Relaxed surfaces of LaIrSi3 (I4mm)

Miller indices refer to the conventional cell with roughly a = 4.3 Å, c = 9.8 Å. A slab's termination, or an adsorbate's site, needn't be the most stable one. Unless it was free, the lattice is the bulk crystal's, which may come from another functional.

A (100) slab (6 Ir, 6 La and 18 Si atoms), relaxed in r2SCAN:
30
Lattice="4.2888 0 0 0 9.8659 0 0 0 26.3619" pbc="T T F"
Si 0 2.514 7.808
Si 0 7.555 7.798
Si 2.144 8.95 7.809
Ir 2.144 1.48 7.949
La 2.144 4.951 7.911
Si 0 4.08 9.924
Si 2.144 7.537 9.94
La 0 0.011 9.975
Si 2.144 2.598 9.962
Ir 0 6.47 9.981
Ir 2.144 1.562 12.108
Si 0 2.619 12.113
La 2.144 4.951 12.109
Si 0 7.527 12.101
Si 2.144 9.046 12.103
Si 2.144 7.552 14.249
La 0 0.018 14.253
Si 2.144 2.594 14.261
Si 0 4.113 14.259
Ir 0 6.495 14.254
Ir 2.144 1.537 16.381
Si 0 2.604 16.422
La 2.144 4.944 16.387
Si 0 7.531 16.4
Si 2.144 9.013 16.437
Ir 0 6.413 18.413
La 0 0.018 18.451
Si 2.144 2.622 18.564
Si 0 4.017 18.553
Si 2.144 7.447 18.554

A (101) slab (8 Ir, 8 La and 24 Si atoms), relaxed in r2SCAN with the first 18 atoms held:
40
Lattice="5.7906 0 0 -2.6141 7.9677 0 0 0 31.3729" pbc="T T F"
Si 1.415 1.744 12.789
Si 3.003 5.728 12.789
Si 3.475 3.231 13.381
Si -0.727 7.215 13.381
Ir -0.283 2.421 14.332
Ir 1.306 6.405 14.332
Si 5.617 0.069 14.755
Si 1.415 4.053 14.755
La 2.611 1.268 15.686
La -1.591 5.251 15.686
Si -0.173 2.378 16.722
Si 1.415 6.361 16.722
Si 1.887 3.865 17.314
Si -2.315 7.849 17.314
Ir 3.92 3.054 18.266
Ir -0.283 7.038 18.266
Si 4.029 0.702 18.688
Si -0.173 4.686 18.688
La -2.543 7.943 8.144
Si 3.097 1.089 8.853
Si -1.134 5.108 8.914
Si -0.703 2.681 9.448
Si 0.82 6.539 9.512
Ir 1.311 1.757 10.377
Ir 2.893 5.788 10.417
Si 2.982 3.427 10.699
Si -1.181 7.385 10.892
La 4.198 0.662 11.8
La 0.021 4.59 11.8
La 1.016 1.91 19.612
La 2.615 5.876 19.64
Si -0.116 7.074 20.633
Si 4.063 2.971 20.664
Si 4.564 0.614 21.345
Si 0.254 4.375 21.372
Ir 2.365 3.686 22.099
Ir -1.839 7.62 22.102
Si 2.436 1.336 22.482
Si 4.031 5.304 22.6
La 1.116 6.495 23.317

A (110) slab (10 Ir, 10 La and 30 Si atoms), relaxed in r2SCAN:
50
Lattice="6.0652 0 0 0 9.8659 0 0 0 30.8031" pbc="T T F"
Si 1.804 7.401 8.128
Si 4.262 7.401 8.128
Si 3.033 5.676 9.172
Ir 0 8.405 9.324
La 3.033 0.164 9.389
La 0 4.932 9.36
Si 0 0.875 9.483
Ir 3.033 3.426 9.662
Si 1.504 7.275 10.813
Si 4.561 7.275 10.813
Si 1.418 2.305 10.853
Si 4.647 2.305 10.853
La 3.033 4.881 12.325
Si 0 5.795 12.306
Ir 3.033 8.303 12.316
Si 3.033 0.805 12.393
Ir 0 3.392 12.401
La 0 9.827 12.453
Si 1.525 2.312 13.897
Si 4.54 2.312 13.897
Si 1.525 7.254 13.868
Si 4.54 7.254 13.868
Si 0 0.821 15.445
Ir 3.033 3.366 15.413
La 0 4.909 15.369
Si 3.033 5.754 15.359
Ir 0 8.299 15.39
La 3.033 9.842 15.434
Si 1.508 2.321 16.935
Si 4.557 2.321 16.935
Si 1.507 7.245 16.906
Si 4.558 7.245 16.906
La 3.033 4.894 18.35
Si 0 5.738 18.41
Ir 3.033 8.325 18.402
Si 3.033 0.862 18.497
Ir 0 3.37 18.487
La 0 9.814 18.478
Si 1.615 7.238 19.95
Si 4.451 7.238 19.95
Si 1.529 2.342 19.99
Si 4.537 2.342 19.99
Ir 0 8.359 21.141
Si 3.033 5.808 21.32
La 0 5.097 21.414
La 3.033 9.865 21.443
Ir 3.033 3.472 21.479
Si 0 0.743 21.631
Si 1.229 2.469 22.675
Si 4.836 2.469 22.675

A (112) slab (6 Ir, 6 La and 18 Si atoms), relaxed in r2SCAN with the first 10 atoms held:
30
Lattice="5.7906 0 0 0 6.0652 0 0 0 29.8069" pbc="T T F"
Si 0.299 0 12.987
La 1.023 3.033 13.432
Si 4.029 1.516 13.5
Si 4.029 4.549 13.5
Ir 2.332 0 14.236
Si 4.501 3.033 15.57
La 5.225 0 16.015
Si 2.441 1.516 16.084
Si 2.441 4.549 16.084
Ir 0.743 3.033 16.82
Si 3.371 0 7.939
La 4.201 3.033 8.31
Si 1.459 1.486 8.379
Si 1.459 4.579 8.379
Ir 5.476 0 9.018
Si 1.943 3.033 10.364
Si 5.618 1.505 10.887
Si 5.618 4.561 10.887
La 2.603 0 10.951
Ir 3.956 3.033 11.644
Si 2.911 0 18.167
La 3.638 3.033 18.629
Si 0.878 1.515 18.66
Si 0.878 4.55 18.66
Ir 4.975 0 19.328
Si 1.255 3.033 20.949
La 2.161 0 21.144
Si 5.113 1.512 21.168
Si 5.113 4.554 21.168
Ir 3.448 3.033 21.639
